Relaxed structures from a DFT study of the hcp Ru(0001) / about 15 Å of melt-quenched TiN / hcp Ru(0001) junction

They can include metastable forms and reference structures, such as a clean host or a free molecule. Learned potentials proposed many of the starting structures, and made any amorphous part.

The stack (N52Ru120Ti52), relaxed in r2SCAN under constraints:
224
Lattice="9.3681 0 0 -4.6841 8.113 0 0 0 48" pbc="T T F"
Ru 3.123 0 6.5
Ru 7.807 0 6.5
Ru 0.781 1.352 6.5
Ru 5.465 1.352 6.5
Ru -1.561 2.704 6.5
Ru 3.123 2.704 6.5
Ru 0.781 4.057 6.5
Ru 5.465 4.057 6.5
Ru -1.561 5.409 6.5
Ru 3.123 5.409 6.5
Ru -3.903 6.761 6.5
Ru 0.781 6.761 6.5
Ru 0 0 8.631
Ru 4.684 0 8.631
Ru 2.342 1.352 8.631
Ru 7.026 1.352 8.631
Ru 0 2.704 8.631
Ru 4.684 2.704 8.631
Ru -2.342 4.057 8.631
Ru 2.342 4.057 8.631
Ru 0 5.409 8.631
Ru 4.684 5.409 8.631
Ru -2.342 6.761 8.631
Ru 2.342 6.761 8.631
Ru -1.556 2.7 10.746
Ru 5.447 4.069 10.749
Ru -1.558 5.42 10.748
Ru 0.79 6.758 10.745
Ru 3.108 0.011 10.757
Ru 0.768 1.337 10.764
Ru 5.462 1.362 10.75
Ru 3.105 2.709 10.768
Ru 0.786 4.05 10.755
Ru 3.117 5.409 10.766
Ru 5.45 6.77 10.777
Ru 3.128 8.096 10.775
Ru 4.696 0.019 12.824
Ru 7.016 1.328 12.843
Ru -2.355 4.094 12.806
Ru -0.002 5.394 12.842
Ru 2.325 1.362 12.928
Ru 0.028 2.707 12.909
Ru 4.675 2.701 12.871
Ru 2.336 4.07 12.935
Ru 4.67 5.416 12.94
Ru 2.356 6.746 12.948
Ru -2.348 6.761 12.899
Ru 4.657 8.109 12.983
Ru 7.763 2.703 14.834
Ru 0.741 6.83 14.938
Ru 3.154 0.046 14.958
Ru 5.452 1.371 14.966
Ru 3.18 2.623 15.018
Ru 5.531 4.042 14.953
Ru -1.635 5.411 15.018
Ru -3.859 6.752 15.009
Ru 0.703 4.03 15.069
Ru 7.721 0.027 15.188
Ru 0.764 1.325 15.15
Ru 3.228 5.452 15.264
N 2.341 3.951 16.15
N -0.043 5.504 16.227
Ti -1.237 2.173 17.066
Ti 2.481 0.252 17.335
N 0.674 1.401 17.346
Ti 5.335 4.873 17.346
Ti 1.655 6.495 17.267
N 7.239 0.327 17.375
N 3.544 5.793 17.448
Ti 4.535 7.576 17.473
Ti 5.141 1.01 17.594
Ti 1.745 3.064 17.72
Ti -1.282 5.512 17.819
N 7.152 3.707 17.896
N -3.03 6.546 17.931
N 3.335 1.945 18.077
N -0.253 7.386 18.103
N 1.22 4.78 18.882
Ti 7.533 0.586 19.406
N 5.788 1.693 19.421
Ti 3.073 5.731 19.524
N 4.447 7.547 19.602
Ti 4.112 2.661 19.741
Ti 6.867 3.522 19.728
N 4.873 4.524 19.697
Ti 0.267 6.519 19.777
Ti -3.454 6.266 19.929
N -1.415 5.308 19.99
N -0.998 2.214 20.504
N 2.015 7.194 20.531
Ti 0.61 3.651 20.551
N 1.791 2.059 21.032
Ti 0.392 0.726 21.176
Ti 5.723 0.793 21.309
N 4.425 2.3 21.628
N -2.994 7.264 21.645
Ti 3.028 0.659 21.933
N -0.144 7.342 21.873
Ti 3.984 4.412 21.952
Ti -1.454 5.799 21.969
N 5.977 4.563 22.304
Ti 1.538 6.029 22.253
N 0.169 4.294 22.409
Ti -1.231 2.686 22.598
N 3.568 6.221 22.908
N 6.562 1.207 23.029
Ti 1.551 2.746 23.148
N 0.034 1.32 23.166
Ti 5.545 2.908 23.31
Ti 5.597 6.203 23.329
N 3.588 3.535 23.728
Ti 3.264 8.085 23.672
N 2.9 0.841 23.823
Ti 0.367 8.094 23.831
N -1.915 5.935 24.004
Ti -0.226 4.832 24.328
N 1.292 6.395 24.34
N -1.715 3.356 24.39
Ti 2.911 5.154 24.727
Ti 3.472 2.217 25.146
N 1.368 3.366 25.136
Ti -1.8 7.447 25.299
N 4.872 5.426 25.494
N 8.187 0.414 25.56
Ti -0.402 2.264 25.568
Ti -2.642 4.588 25.739
N 4.521 0.391 25.801
Ti 6.41 1.071 26.199
Ti 4.828 7.239 26.231
Ti 0.762 6.632 26.343
N -0.929 5.6 26.413
N 7.064 2.772 26.726
N 2.382 5.592 26.717
N 1.933 0.017 26.787
N 3.714 2.875 27.14
Ti 1.859 3.651 27.079
N 0.3 2.47 27.507
Ti 4.159 4.937 27.602
Ti 3.75 0.881 27.742
N 6.048 0.062 27.834
Ti -2.17 6.263 28.014
Ti -1.165 3.631 28.119
Ti 0.92 0.729 28.238
N 6.127 4.66 28.178
N 4.519 7.049 28.202
Ti 5.63 2.722 28.299
Ti 2.56 6.941 28.831
N 2.713 4.908 29.092
N -0.901 5.17 29.345
N -2.283 7.776 29.343
N 4.34 1.839 29.583
N 7.287 2.564 29.578
Ti 1.01 4.897 30.193
N 8.094 0.04 30.394
Ti 6.161 0.841 30.44
Ti 3.665 3.721 30.376
Ti 6.802 4.34 30.418
N 1.057 6.925 30.362
Ti 5.119 7.206 30.358
Ti 2.591 1.28 30.519
N 1.457 2.918 30.461
Ti -0.919 6.825 30.493
Ti -0.382 1.931 30.587
N 4.996 5.119 31.186
Ru 1.175 3.725 32.511
Ru 1.098 6.54 32.508
Ru 3.42 7.926 32.544
Ru -1.221 5.171 32.643
Ru 3.445 5.184 32.623
Ru -3.532 6.438 32.643
Ru 1.087 1.022 32.712
Ru -1.306 2.502 32.73
Ru 5.741 3.773 32.668
Ru -1.249 7.913 32.73
Ru 5.755 1.131 32.782
Ru 3.46 2.433 32.784
Ru 2.639 3.841 34.746
Ru 0.328 5.138 34.727
Ru 2.641 6.515 34.707
Ru -4.374 7.829 34.746
Ru 7.343 1.091 34.789
Ru 0.306 2.462 34.763
Ru -2.042 3.832 34.818
Ru 4.965 5.161 34.837
Ru -2.025 6.495 34.78
Ru 0.316 7.838 34.793
Ru 2.631 1.099 34.853
Ru 4.995 2.456 34.857
Ru 1.071 1.093 36.912
Ru 5.779 1.093 36.917
Ru -1.252 2.452 36.908
Ru 3.416 2.459 36.936
Ru 1.089 3.806 36.897
Ru 5.775 3.812 36.924
Ru -1.232 5.156 36.926
Ru 3.413 5.166 36.917
Ru -3.591 6.512 36.917
Ru 1.1 6.491 36.893
Ru -1.252 7.853 36.915
Ru 3.431 7.851 36.91
Ru 2.654 1.099 39.044
Ru 7.338 1.099 39.044
Ru 0.312 2.451 39.044
Ru 4.996 2.451 39.044
Ru -2.03 3.803 39.044
Ru 2.654 3.803 39.044
Ru 0.312 5.155 39.044
Ru 4.996 5.155 39.044
Ru -2.03 6.508 39.044
Ru 2.654 6.508 39.044
Ru -4.372 7.86 39.044
Ru 0.312 7.86 39.044
Ru 1.093 1.099 41.175
Ru 5.777 1.099 41.175
Ru -1.249 2.451 41.175
Ru 3.435 2.451 41.175
Ru 1.093 3.803 41.175
Ru 5.777 3.803 41.175
Ru -1.249 5.155 41.175
Ru 3.435 5.155 41.175
Ru -3.591 6.508 41.175
Ru 1.093 6.508 41.175
Ru -1.249 7.86 41.175
Ru 3.435 7.86 41.175

The stack (N52Ru120Ti52), relaxed in r2SCAN under constraints:
224
Lattice="9.3681 0 0 -4.6841 8.113 0 0 0 48" pbc="T T F"
Ru 3.123 0 6.5
Ru 7.807 0 6.5
Ru 0.781 1.352 6.5
Ru 5.465 1.352 6.5
Ru -1.561 2.704 6.5
Ru 3.123 2.704 6.5
Ru 0.781 4.057 6.5
Ru 5.465 4.057 6.5
Ru -1.561 5.409 6.5
Ru 3.123 5.409 6.5
Ru -3.903 6.761 6.5
Ru 0.781 6.761 6.5
Ru 0 0 8.631
Ru 4.684 0 8.631
Ru 2.342 1.352 8.631
Ru 7.026 1.352 8.631
Ru 0 2.704 8.631
Ru 4.684 2.704 8.631
Ru -2.342 4.057 8.631
Ru 2.342 4.057 8.631
Ru 0 5.409 8.631
Ru 4.684 5.409 8.631
Ru -2.342 6.761 8.631
Ru 2.342 6.761 8.631
Ru 7.786 -0.001 10.75
Ru 0.789 1.354 10.738
Ru 0.77 4.07 10.749
Ru 5.452 1.35 10.767
Ru 3.131 2.698 10.751
Ru 7.782 2.704 10.766
Ru 5.471 4.049 10.773
Ru -1.567 5.408 10.754
Ru 3.122 5.411 10.756
Ru -3.888 6.75 10.757
Ru 0.764 6.774 10.781
Ru -1.551 8.106 10.772
Ru 9.364 0 12.806
Ru -0.013 2.696 12.791
Ru 2.327 4.053 12.845
Ru 2.35 1.337 12.884
Ru 6.999 1.364 12.93
Ru 4.677 2.708 12.932
Ru -2.316 4.058 12.938
Ru -0.009 5.445 12.925
Ru 4.679 5.417 12.875
Ru -2.317 6.751 12.926
Ru 2.32 6.765 12.871
Ru 4.675 0.016 12.989
Ru 0.71 1.354 14.862
Ru 3.124 5.407 14.933
Ru 5.4 6.789 14.949
Ru 3.214 8.051 14.929
Ru 3.027 2.755 14.962
Ru 0.736 4.039 14.952
Ru 5.484 4.184 15.004
Ru -1.545 5.425 15.036
Ru 5.429 1.443 15.086
Ru -1.495 2.735 15.111
Ru 0.861 6.752 15.171
Ru -1.7 8.111 15.158
N -0.141 3.313 16.77
Ti 7.226 0.697 17.141
Ti 1.589 1.776 17.118
Ti 4.025 3.347 17.119
N 5.428 4.789 17.078
N 5.475 1.708 17.164
Ti 1.406 4.947 17.193
N -2.136 8.033 17.244
Ti -0.114 8.01 17.215
Ti 3.924 6.385 17.327
N 1.72 6.958 17.259
Ti 6.803 3.345 17.375
Ti -2.592 6.168 17.571
N 3.236 2.074 18.352
N 3.222 4.902 18.493
Ti -0.295 3.328 18.692
N 7.456 1.903 18.818
N -3.909 6.913 18.966
N -2.079 4.632 19.06
N 0.955 1.913 19.241
N 0.731 4.869 19.173
Ti 2.517 0.448 19.294
Ti 4.988 1.767 19.262
Ti 5.147 4.726 19.316
N -0.083 7.773 19.286
Ti 1.569 6.614 19.381
Ti 8.831 0.618 19.5
Ti 2.385 3.421 19.58
N 3.169 7.298 20.54
Ti 7.083 2.918 20.553
Ti -0.931 5.477 20.58
N 3.363 1.426 20.843
Ti 5.274 6.955 20.93
Ti 4.755 0.019 21.311
N 6.037 1.435 21.399
N 4.789 5.042 21.356
N 0.799 6.229 21.446
N -2.18 6.811 21.532
Ti 0.419 2.794 21.65
N 2.211 3.753 21.626
Ti 2.843 5.663 21.619
N 0.4 0.699 21.657
Ti 4.167 3.025 21.847
N -1.246 4.097 21.936
Ti 7.834 0.417 22.214
Ti 2.325 0.524 22.521
Ti 6.238 5.131 22.689
N 2.811 6.794 23.194
N 5.886 3.334 23.301
N -0.248 8.011 23.293
Ti 0.895 6.495 23.354
N 3.444 2.109 23.496
N 0.45 2.616 23.613
Ti 5.611 1.488 23.683
Ti -1.446 3.184 23.745
N 7.611 1.237 24.239
Ti 2.102 3.248 24.247
N 5.287 5.65 24.303
N -3.064 8.078 24.354
N 1.52 5.105 24.73
Ti 0.293 1.223 24.989
Ti 3.389 5.924 24.95
Ti 3.387 0.755 25.083
Ti 5.531 3.855 25.305
N -1.748 4.38 25.323
N 5.158 1.743 25.621
Ti -2.769 6.483 25.568
N -0.85 6.975 25.649
Ti -0.096 5.288 25.722
N 1.99 2.174 25.882
Ti 6.994 0.961 26.204
N 3.814 4.292 26.152
N 2.98 7.209 26.252
N -0.446 1.512 26.908
Ti 2.229 3.876 27.215
Ti -1.172 3.475 27.347
Ti 1.527 0.914 27.507
N 6.193 3.628 27.518
N -3.091 6.745 27.54
Ti 4.601 1.828 27.584
N 5.348 0.057 27.71
N 0.253 5.222 27.654
Ti -0.959 7.081 27.719
Ti 4.91 5.188 27.77
Ti 1.943 6.647 27.753
N 6.556 2.279 27.853
N 2.45 2.485 28.572
N 3.016 5.217 28.578
Ti 8.372 1.206 28.818
N -0.886 3.254 29.311
N 2.627 7.824 29.253
N 0.882 0.621 29.445
Ti -3.029 6.778 29.692
Ti 6.356 3.391 29.766
Ti 5.518 0.16 29.862
Ti 2.966 0.975 29.949
N 4.768 2.026 29.883
Ti 3.461 3.701 29.893
N 5.173 5.008 29.893
Ti -0.297 5.188 29.863
N -0.954 7.146 29.854
Ti 0.79 2.555 30.102
Ti 3.593 6.424 30.13
N 1.464 4.332 30.823
Ru -0.091 7.111 32.026
Ru 4.734 1.734 32.051
Ru 4.757 4.45 32.1
Ru 2.29 5.708 32.068
Ru 7.054 0.313 32.172
Ru 2.332 2.973 32.185
Ru 7.059 2.99 32.231
Ru -2.294 5.659 32.203
Ru 2.259 0.285 32.272
Ru -0.056 1.635 32.289
Ru -0.011 4.332 32.268
Ru 4.741 7.128 32.278
Ru 1.529 7.046 34.201
Ru 3.904 0.307 34.252
Ru 1.562 1.646 34.329
Ru 6.232 1.636 34.257
Ru 3.913 3.019 34.25
Ru 6.247 4.345 34.29
Ru -0.788 5.718 34.31
Ru 3.867 5.695 34.25
Ru 8.565 0.278 34.384
Ru -0.787 2.99 34.356
Ru 1.57 4.358 34.383
Ru -3.115 7.023 34.368
Ru 2.35 0.293 36.44
Ru 6.997 0.283 36.431
Ru 4.669 1.648 36.408
Ru 2.353 2.997 36.443
Ru 7.005 2.994 36.43
Ru 4.679 4.348 36.432
Ru -0.005 4.357 36.443
Ru -2.343 5.685 36.441
Ru 2.338 5.719 36.439
Ru 4.673 7.039 36.438
Ru -0.004 7.07 36.43
Ru -0.006 1.638 36.453
Ru 3.898 0.293 38.564
Ru 8.582 0.293 38.564
Ru 1.556 1.645 38.564
Ru 6.24 1.645 38.564
Ru -0.786 2.997 38.564
Ru 3.898 2.997 38.564
Ru 1.556 4.349 38.564
Ru 6.24 4.349 38.564
Ru -0.786 5.701 38.564
Ru 3.898 5.701 38.564
Ru -3.128 7.053 38.564
Ru 1.556 7.053 38.564
Ru 2.337 0.293 40.695
Ru 7.021 0.293 40.695
Ru -0.005 1.645 40.695
Ru 4.679 1.645 40.695
Ru 2.337 2.997 40.695
Ru 7.021 2.997 40.695
Ru -0.005 4.349 40.695
Ru 4.679 4.349 40.695
Ru -2.347 5.701 40.695
Ru 2.337 5.701 40.695
Ru -0.005 7.053 40.695
Ru 4.679 7.053 40.695

The stack (N52Ru120Ti52), relaxed in r2SCAN under constraints:
224
Lattice="9.3681 0 0 -4.6841 8.113 0 0 0 48" pbc="T T F"
Ru 3.123 0 6.5
Ru 7.807 0 6.5
Ru 0.781 1.352 6.5
Ru 5.465 1.352 6.5
Ru -1.561 2.704 6.5
Ru 3.123 2.704 6.5
Ru 0.781 4.057 6.5
Ru 5.465 4.057 6.5
Ru -1.561 5.409 6.5
Ru 3.123 5.409 6.5
Ru -3.903 6.761 6.5
Ru 0.781 6.761 6.5
Ru 0 0 8.631
Ru 4.684 0 8.631
Ru 2.342 1.352 8.631
Ru 7.026 1.352 8.631
Ru 0 2.704 8.631
Ru 4.684 2.704 8.631
Ru -2.342 4.057 8.631
Ru 2.342 4.057 8.631
Ru 0 5.409 8.631
Ru 4.684 5.409 8.631
Ru -2.342 6.761 8.631
Ru 2.342 6.761 8.631
Ru 0.774 1.326 10.746
Ru 0.778 4.065 10.748
Ru 5.459 1.356 10.776
Ru 3.133 2.695 10.752
Ru 7.795 2.706 10.757
Ru 5.456 4.062 10.752
Ru -1.571 5.414 10.768
Ru 3.137 5.432 10.759
Ru 0.787 6.768 10.755
Ru 5.453 6.754 10.793
Ru -1.569 8.105 10.762
Ru 3.132 8.1 10.768
Ru -0.016 2.689 12.821
Ru 2.367 4.07 12.778
Ru 7.047 1.346 12.876
Ru 2.339 1.36 12.888
Ru 4.671 2.729 12.929
Ru 7.013 4.069 12.859
Ru -0.023 5.418 12.87
Ru -2.357 6.758 12.905
Ru 2.332 6.766 12.939
Ru -0.019 8.1 12.881
Ru 4.669 5.411 12.983
Ru 4.69 8.091 12.953
Ru 5.473 1.35 14.922
Ru 0.794 1.37 14.933
Ru 0.79 4.033 14.867
Ru 3.128 0.015 14.976
Ru -1.576 2.759 14.958
Ru 5.506 3.973 15.025
Ru -1.553 5.368 15.037
Ru 0.722 6.778 15.05
Ru 7.798 0.006 15.056
Ru 3.068 2.711 15.078
Ru 3.031 5.403 15.072
Ru -3.821 6.637 15.255
N 2.153 4.094 16.468
Ti -0.11 4.352 17.041
N 7.934 0.02 17.108
Ti 4.149 1.48 17.09
Ti 0.475 0.357 17.153
Ti 4.11 4.75 17.226
Ti 7.26 1.804 17.32
N 5.644 6.333 17.338
Ti 1.65 7.065 17.391
Ti -1.809 6.876 17.616
N -0.085 2.398 17.691
N 2.425 0.737 17.94
N 5.613 0.705 17.947
Ti 1.947 2.678 17.958
N 0.061 5.918 18.243
N 4.057 3.012 18.453
N 3.302 5.748 18.789
N 7.065 2.611 19.318
Ti 5.29 6.306 19.286
Ti 5.424 1.651 19.643
Ti -0.401 1.974 19.588
N -2.063 6.809 19.677
N 0.012 0.041 19.86
N 1.627 2.735 19.926
Ti 2.04 0.562 19.993
Ti 3.383 4.183 19.981
Ti -0.097 6.414 20.063
N 1.285 7.938 20.375
Ti 2.855 6.969 20.479
N 5.183 4.962 20.803
N 1.906 5.331 21.015
Ti 7.107 3.397 21.115
Ti 0.685 3.818 21.338
N -0.956 5.089 21.442
N -0.754 2.333 21.601
Ti -2.668 6.197 21.602
N 5.485 2.257 21.744
N 1.948 0.216 22.051
Ti -0.036 0.619 22.093
Ti 3.556 1.506 22.344
Ti 6.241 0.512 22.433
N 3.22 7.348 22.471
Ti 4.99 4.167 22.728
N -0.084 7.821 22.769
Ti 2.51 5.36 22.933
N 2.985 3.303 23.086
Ti -0.204 5.845 23.232
N 5.643 6.023 23.347
Ti -3.013 7.795 24.047
N 0.098 1.226 24.056
Ti 1.054 3.064 24.255
N -0.737 4.055 24.335
N 6.617 0.561 24.496
N 5.761 3.425 24.528
N 1.38 5.5 24.542
Ti -2.483 5 24.566
Ti 3.691 7.595 24.592
Ti 4.606 0.24 24.735
Ti 7.755 2.236 24.7
N -1.375 6.837 24.907
Ti 3.795 2.925 24.967
Ti -0.179 5.401 25.841
N -4.013 7.465 25.834
N 1.953 2.836 26.018
Ti 2.541 5.19 26.135
N 4.664 1.538 26.267
Ti 6.466 0.499 26.616
Ti 5.923 3.299 26.612
N -2.121 4.941 26.552
N 7.694 2.061 26.677
N 4.118 4.143 26.727
Ti -2.426 7.033 26.7
N 2.938 7.021 26.652
Ti 3.122 2.041 27.44
N 1.039 5.06 27.351
Ti 0.734 3.258 27.787
Ti 4.537 7.592 27.822
N 2.257 0.428 27.879
Ti 4.465 4.669 28.538
Ti -2.002 4.899 28.472
N -3.572 6.244 28.453
Ti 1.451 6.599 28.498
N 6.157 0.455 28.615
Ti 7.449 1.982 28.73
N 6.02 3.409 28.669
N -0.607 6.536 28.876
N 2.136 3.021 29.198
N -0.244 0.904 29.25
N -0.664 3.654 29.324
N 3.379 6.321 29.313
Ti -2.079 7.524 29.511
Ti 5.342 0.443 30.448
Ti 0.46 2.475 30.429
N 4.346 4.253 30.643
Ti 2.439 4.964 30.603
Ti -0.38 5.383 30.568
N -2.353 5.534 30.633
Ti 5.141 6.114 30.647
Ti 3.26 7.99 30.573
Ti 3.33 2.464 30.696
Ti 6.169 3.491 30.702
N 3.397 0.516 30.862
N 6.946 1.636 30.926
N 1.285 6.728 30.878
Ru 2.316 0.45 32.648
Ru -2.337 5.808 32.726
Ru 2.239 3.157 32.813
Ru 0.018 4.415 32.817
Ru 4.568 4.464 32.768
Ru 2.262 5.956 32.811
Ru -0.027 7.15 32.811
Ru 4.657 7.272 32.784
Ru 6.999 0.54 32.867
Ru -0.017 1.749 32.86
Ru 4.691 1.807 32.895
Ru 7.09 3.082 32.919
Ru -1.609 7.206 34.839
Ru 3.081 1.78 34.898
Ru 5.433 3.155 34.913
Ru -1.592 4.516 34.9
Ru 3.081 4.519 34.892
Ru 0.746 5.858 34.925
Ru 5.431 5.851 34.878
Ru 3.114 7.203 34.945
Ru 0.778 0.436 34.954
Ru 5.414 0.422 34.974
Ru 7.801 1.778 35.022
Ru 0.746 3.13 34.989
Ru -2.374 5.858 37.046
Ru 2.321 0.434 37.063
Ru 6.985 0.435 37.068
Ru -0.019 1.787 37.079
Ru 4.647 1.803 37.065
Ru 2.323 3.147 37.054
Ru 6.991 3.161 37.067
Ru -0.035 4.504 37.056
Ru 4.649 4.507 37.053
Ru 2.31 5.85 37.071
Ru -0.051 7.199 37.059
Ru 4.663 7.194 37.059
Ru 0.744 0.445 39.189
Ru 5.428 0.445 39.189
Ru 3.086 1.797 39.189
Ru 7.77 1.797 39.189
Ru 0.744 3.149 39.189
Ru 5.428 3.149 39.189
Ru -1.598 4.501 39.189
Ru 3.086 4.501 39.189
Ru 0.744 5.853 39.189
Ru 5.428 5.853 39.189
Ru -1.598 7.206 39.189
Ru 3.086 7.206 39.189
Ru 2.305 0.445 41.32
Ru 6.989 0.445 41.32
Ru -0.037 1.797 41.32
Ru 4.647 1.797 41.32
Ru 2.305 3.149 41.32
Ru 6.989 3.149 41.32
Ru -0.037 4.501 41.32
Ru 4.647 4.501 41.32
Ru -2.379 5.853 41.32
Ru 2.305 5.853 41.32
Ru -0.037 7.206 41.32
Ru 4.647 7.206 41.32

One of the parted halves (N9Ru60Ti8), relaxed in r2SCAN with the first 24 atoms held:
77
Lattice="9.3681 0 0 -4.6841 8.113 0 0 0 48" pbc="T T F"
Ru 3.123 0 6.5
Ru 7.807 0 6.5
Ru 0.781 1.352 6.5
Ru 5.465 1.352 6.5
Ru -1.561 2.704 6.5
Ru 3.123 2.704 6.5
Ru 0.781 4.057 6.5
Ru 5.465 4.057 6.5
Ru -1.561 5.409 6.5
Ru 3.123 5.409 6.5
Ru -3.903 6.761 6.5
Ru 0.781 6.761 6.5
Ru 0 0 8.631
Ru 4.684 0 8.631
Ru 2.342 1.352 8.631
Ru 7.026 1.352 8.631
Ru 0 2.704 8.631
Ru 4.684 2.704 8.631
Ru -2.342 4.057 8.631
Ru 2.342 4.057 8.631
Ru 0 5.409 8.631
Ru 4.684 5.409 8.631
Ru -2.342 6.761 8.631
Ru 2.342 6.761 8.631
Ru 0.791 1.357 10.742
Ru 0.78 4.056 10.738
Ru 3.138 5.408 10.736
Ru 0.763 6.78 10.728
Ru 3.113 0.003 10.767
Ru 7.805 0.009 10.751
Ru 5.446 1.36 10.8
Ru 3.139 2.682 10.766
Ru 7.8 2.71 10.752
Ru 5.466 4.046 10.757
Ru -1.59 5.41 10.751
Ru -3.892 6.754 10.784
Ru 0.014 2.733 12.836
Ru 2.345 4.039 12.802
Ru -0.022 5.415 12.785
Ru 2.322 6.755 12.799
Ru 0.01 0.007 12.854
Ru 4.661 0.012 12.942
Ru 7.012 1.371 12.889
Ru 4.711 5.404 12.91
Ru 2.341 1.35 12.97
Ru 4.676 2.721 13.014
Ru 7.021 4.046 12.953
Ru -2.342 6.758 12.957
Ru 3.091 8.078 14.841
Ru 3.131 5.457 14.886
Ru 0.786 6.746 14.935
Ru 0.745 1.378 14.981
Ru -1.533 2.655 15.01
Ru 0.783 4.102 14.986
Ru -1.571 5.378 15.025
Ru 3.155 2.669 15.088
Ru 5.354 6.804 15.127
Ru 3.116 0.023 15.17
Ru 5.501 1.345 15.163
Ru 5.532 4.077 15.156
N 2.441 4.153 16.207
N -0.063 5.41 16.367
Ti -2.688 6.07 17.135
Ti 7.807 0.107 17.281
Ti 1.219 0.688 17.331
Ti 6.747 2.763 17.265
Ti 0.757 3.326 17.345
Ti 3.776 5.456 17.318
N 4.907 7.067 17.321
Ti 0.532 7.164 17.345
N 5.796 1.057 17.406
Ti 3.778 1.616 17.384
N 5.591 4.319 17.45
N -1.569 7.855 17.376
N -0.693 1.967 17.533
N 2.241 6.55 17.969
N 2.116 2.266 18.136

One of the parted halves (N43Ru60Ti44), relaxed in r2SCAN with the first 24 atoms held:
147
Lattice="9.3681 0 0 -4.6841 8.113 0 0 0 48" pbc="T T F"
Ru 2.654 1.099 39.044
Ru 7.338 1.099 39.044
Ru 0.312 2.451 39.044
Ru 4.996 2.451 39.044
Ru -2.03 3.803 39.044
Ru 2.654 3.803 39.044
Ru 0.312 5.155 39.044
Ru 4.996 5.155 39.044
Ru -2.03 6.508 39.044
Ru 2.654 6.508 39.044
Ru -4.372 7.86 39.044
Ru 0.312 7.86 39.044
Ru 1.093 1.099 41.175
Ru 5.777 1.099 41.175
Ru -1.249 2.451 41.175
Ru 3.435 2.451 41.175
Ru 1.093 3.803 41.175
Ru 5.777 3.803 41.175
Ru -1.249 5.155 41.175
Ru 3.435 5.155 41.175
Ru -3.591 6.508 41.175
Ru 1.093 6.508 41.175
Ru -1.249 7.86 41.175
Ru 3.435 7.86 41.175
N 1.246 4.892 19.128
N 5.874 1.883 19.439
Ti 7.606 0.843 19.577
Ti 2.884 5.823 19.665
Ti 0.075 6.245 19.703
Ti 4.056 2.593 19.846
N 4.406 7.542 19.757
N 4.528 4.52 19.886
N -1.77 5.416 20.042
N 1.734 7.269 20.229
Ti 5.689 6.147 20.332
Ti 6.527 3.56 20.428
N -0.818 2.331 20.467
Ti 0.757 3.59 20.574
N 1.984 2.078 20.972
Ti 0.472 0.732 21.174
Ti 5.689 0.746 21.236
N 4.584 2.402 21.613
N -3.012 7.292 21.803
Ti 3.077 0.61 21.906
Ti 3.86 4.432 21.968
Ti -1.499 5.802 22.023
N -0.146 7.29 22.006
N 5.897 4.685 22.134
Ti 1.413 5.963 22.284
N 0.187 4.255 22.444
Ti -1.143 2.7 22.543
N 3.477 6.242 22.967
N 6.528 1.077 23.074
N 0.086 1.326 23.181
Ti 1.644 2.724 23.194
Ti 5.657 2.927 23.284
Ti 5.538 6.154 23.41
Ti 8.046 0.014 23.63
N 2.955 0.864 23.832
N 3.652 3.532 23.754
Ti 0.347 8.1 23.84
N -1.977 5.891 24.053
N -1.777 3.323 24.319
Ti -0.264 4.788 24.375
N 1.185 6.335 24.369
Ti 2.861 5.144 24.736
N 1.396 3.364 25.139
Ti 3.569 2.206 25.158
Ti -1.817 7.452 25.305
N 8.167 0.392 25.535
Ti -0.392 2.251 25.535
N 4.841 5.442 25.497
Ti 6.69 4.572 25.715
N 4.531 0.373 25.825
Ti 6.424 1.058 26.212
Ti 4.812 7.245 26.241
N -0.957 5.568 26.438
Ti 0.73 6.611 26.36
N 7.053 2.767 26.715
N 2.365 5.584 26.716
N 1.923 0.018 26.789
Ti 1.855 3.63 27.073
N 3.716 2.879 27.156
N 0.284 2.465 27.485
Ti 4.147 4.944 27.606
N 6.083 0.074 27.848
Ti 3.719 0.887 27.762
Ti -2.204 6.27 28.016
Ti -1.167 3.666 28.078
Ti 0.911 0.744 28.238
N 6.108 4.653 28.187
N 4.526 7.045 28.214
Ti 5.631 2.72 28.293
Ti 2.568 6.954 28.853
N 2.715 4.918 29.099
N -0.914 5.182 29.346
N -2.29 7.788 29.347
N 4.342 1.84 29.588
N 7.286 2.574 29.569
Ti 1.003 4.902 30.186
N 8.096 0.05 30.397
Ti 6.156 0.852 30.439
Ti 3.665 3.727 30.382
Ti 6.805 4.341 30.406
N 1.055 6.932 30.365
Ti 5.13 7.223 30.365
Ti 2.579 1.295 30.522
N 1.447 2.928 30.456
Ti -0.922 6.835 30.488
Ti -0.393 1.944 30.581
N 4.997 5.115 31.19
Ru 1.173 3.725 32.508
Ru 1.097 6.542 32.507
Ru 3.419 7.928 32.547
Ru -1.221 5.171 32.641
Ru 3.445 5.184 32.624
Ru -3.533 6.437 32.64
Ru 1.086 1.024 32.712
Ru -1.307 2.502 32.731
Ru 5.743 3.773 32.668
Ru -1.251 7.913 32.73
Ru 5.755 1.132 32.782
Ru 3.46 2.434 32.783
Ru 2.638 3.841 34.745
Ru 0.327 5.138 34.727
Ru 2.641 6.516 34.707
Ru -4.375 7.828 34.747
Ru 7.342 1.091 34.789
Ru 0.306 2.463 34.763
Ru -2.041 3.834 34.817
Ru 4.965 5.161 34.837
Ru -2.025 6.495 34.78
Ru 0.315 7.838 34.793
Ru 2.631 1.099 34.852
Ru 4.995 2.456 34.857
Ru 1.071 1.093 36.912
Ru 5.779 1.093 36.917
Ru -1.252 2.452 36.907
Ru 3.416 2.459 36.935
Ru 1.089 3.807 36.897
Ru 5.775 3.812 36.925
Ru -1.232 5.156 36.927
Ru 3.413 5.166 36.918
Ru -3.591 6.512 36.917
Ru 1.099 6.492 36.892
Ru -1.252 7.853 36.916
Ru 3.43 7.851 36.911
